Relaxed structures: I41/amd Sn(101) on P63/mmc Be(0001)

4 cells of Sn(101) on 18 of Be(0001), with [10-1] along [11-20]; the film is strained by +2.0% and +0.7% in the plane and −1.1% along its normal. The learned potential PET-MAD placed the film on the substrate, for up to three pairs of terminations. DFT then relaxed up to 6 Å on each side of the interface, with the rest of the substrate held and the rest of the film rigid, and the same atoms of each slab alone.

The interface (Be108Sn40), relaxed in r2SCAN+rVV10:
148
Lattice="6.7842 0 0 0 11.7506 0 0 0 35.84" pbc="T T F"
Be 2.261 1.306 6.65
Be 4.522 1.306 6.65
Be 6.783 1.306 6.65
Be 1.13 3.265 6.65
Be 3.391 3.265 6.65
Be 5.653 3.265 6.65
Be 2.261 5.223 6.65
Be 4.522 5.223 6.65
Be 6.783 5.223 6.65
Be 1.13 7.182 6.65
Be 3.391 7.182 6.65
Be 5.653 7.182 6.65
Be 2.261 9.14 6.65
Be 4.522 9.14 6.65
Be 6.783 9.14 6.65
Be 1.13 11.099 6.65
Be 3.391 11.099 6.65
Be 5.653 11.099 6.65
Be 1.131 0.656 8.48
Be 3.392 0.656 8.48
Be 5.654 0.656 8.48
Be 0 2.614 8.48
Be 2.262 2.614 8.48
Be 4.523 2.614 8.48
Be 1.131 4.573 8.48
Be 3.392 4.573 8.48
Be 5.654 4.573 8.48
Be 0 6.531 8.48
Be 2.262 6.531 8.48
Be 4.523 6.531 8.48
Be 1.131 8.49 8.48
Be 3.392 8.49 8.48
Be 5.654 8.49 8.48
Be 0 10.448 8.48
Be 2.262 10.448 8.48
Be 4.523 10.448 8.48
Be 0.003 1.307 10.265
Be 2.264 1.307 10.265
Be 4.526 1.307 10.265
Be 1.134 3.266 10.265
Be 3.395 3.266 10.265
Be 5.656 3.266 10.265
Be 0.003 5.224 10.265
Be 2.264 5.224 10.265
Be 4.526 5.224 10.265
Be 1.134 7.183 10.265
Be 3.395 7.183 10.265
Be 5.656 7.183 10.265
Be 0.003 9.141 10.265
Be 2.264 9.141 10.265
Be 4.526 9.141 10.265
Be 1.134 11.099 10.265
Be 3.395 11.099 10.265
Be 5.656 11.099 10.265
Be 1.13 0.648 12.064
Be 3.391 0.648 12.06
Be 5.654 0.649 12.068
Be 0.002 2.606 12.072
Be 2.263 2.608 12.076
Be 4.522 2.606 12.068
Be 1.133 4.566 12.073
Be 3.399 4.567 12.072
Be 5.659 4.571 12.071
Be 0.007 6.522 12.065
Be 2.268 6.524 12.058
Be 4.529 6.523 12.061
Be 1.137 8.483 12.072
Be 3.398 8.484 12.07
Be 5.658 8.483 12.07
Be 0.002 10.443 12.073
Be 2.263 10.445 12.075
Be 4.523 10.445 12.069
Be 2.253 1.305 13.86
Be 4.52 1.302 13.86
Be 6.773 1.309 13.868
Be 1.127 3.264 13.87
Be 3.384 3.262 13.867
Be 5.652 3.267 13.85
Be 0.009 5.217 13.878
Be 2.263 5.214 13.866
Be 4.53 5.216 13.872
Be 1.144 7.184 13.854
Be 3.41 7.184 13.853
Be 5.668 7.176 13.857
Be 0.008 9.14 13.862
Be 2.271 9.14 13.863
Be 4.539 9.141 13.855
Be 1.133 11.091 13.881
Be 3.385 11.089 13.874
Be 5.659 11.094 13.875
Be 3.392 0.647 15.647
Be 4.513 2.61 15.643
Be 2.302 6.523 15.602
Be 4.523 10.438 15.648
Be 1.087 0.646 15.658
Be 5.627 0.645 15.682
Be 2.247 2.608 15.713
Be 6.766 2.622 15.678
Be 1.159 4.56 15.702
Be 3.396 4.561 15.672
Be 5.671 4.58 15.672
Be 0.046 6.523 15.671
Be 4.538 6.524 15.673
Be 1.158 8.495 15.685
Be 3.41 8.487 15.664
Be 5.673 8.473 15.66
Be 2.25 10.446 15.722
Be 6.766 10.429 15.695
Sn 2.335 0.67 17.991
Sn 5.503 3.51 18.073
Sn 1.768 6.534 18.09
Sn 5.613 6.519 18.127
Sn 5.442 9.515 18.07
Sn 2.534 3.636 18.299
Sn 2.478 9.432 18.288
Sn 6.195 0.637 18.4
Sn 3.873 0.645 20.655
Sn 0.46 3.598 20.67
Sn 3.839 6.521 20.675
Sn 0.45 9.456 20.677
Sn 0.894 0.653 21.286
Sn 4.263 3.583 21.274
Sn 0.885 6.525 21.303
Sn 4.255 9.457 21.273
Sn 5.454 0.65 23.343
Sn 2.062 3.587 23.343
Sn 5.454 6.525 23.343
Sn 2.062 9.463 23.343
Sn 2.476 0.649 24.035
Sn 5.869 3.587 24.035
Sn 2.476 6.524 24.035
Sn 5.869 9.462 24.035
Sn 0.274 0.653 26.23
Sn 3.666 3.591 26.23
Sn 0.274 6.529 26.23
Sn 3.666 9.466 26.23
Sn 4.033 0.654 26.739
Sn 0.64 3.592 26.739
Sn 4.033 6.529 26.739
Sn 0.64 9.467 26.739
Sn 1.843 0.656 28.89
Sn 5.235 3.594 28.89
Sn 1.843 6.532 28.89
Sn 5.235 9.47 28.89
Sn 5.699 0.657 29.297
Sn 2.307 3.594 29.297
Sn 5.699 6.532 29.297
Sn 2.307 9.47 29.297

The strained slab of I41/amd Sn(101) alone (Sn40), relaxed in r2SCAN+rVV10:
40
Lattice="6.7842 0 0 0 11.7506 0 0 0 25.6" pbc="T T F"
Sn 2.223 0.649 7.31
Sn 5.615 3.587 7.311
Sn 2.223 6.524 7.31
Sn 5.615 9.462 7.311
Sn 6.086 0.649 7.608
Sn 2.694 3.587 7.608
Sn 6.086 6.525 7.608
Sn 2.694 9.462 7.608
Sn 3.995 0.652 9.784
Sn 0.603 3.59 9.784
Sn 3.995 6.527 9.784
Sn 0.603 9.465 9.784
Sn 0.93 0.652 10.271
Sn 4.321 3.59 10.272
Sn 0.93 6.527 10.271
Sn 4.322 9.465 10.272
Sn 5.537 0.657 12.457
Sn 2.145 3.595 12.457
Sn 5.537 6.532 12.457
Sn 2.145 9.47 12.457
Sn 2.56 0.656 13.148
Sn 5.952 3.594 13.148
Sn 2.56 6.532 13.148
Sn 5.952 9.469 13.148
Sn 0.357 0.661 15.344
Sn 3.75 3.598 15.344
Sn 0.357 6.536 15.344
Sn 3.75 9.474 15.344
Sn 4.116 0.661 15.853
Sn 0.724 3.599 15.853
Sn 4.116 6.537 15.853
Sn 0.724 9.474 15.853
Sn 1.926 0.664 18.004
Sn 5.318 3.602 18.004
Sn 1.926 6.539 18.004
Sn 5.318 9.477 18.004
Sn 5.783 0.664 18.411
Sn 2.39 3.602 18.411
Sn 5.783 6.539 18.411
Sn 2.39 9.477 18.411
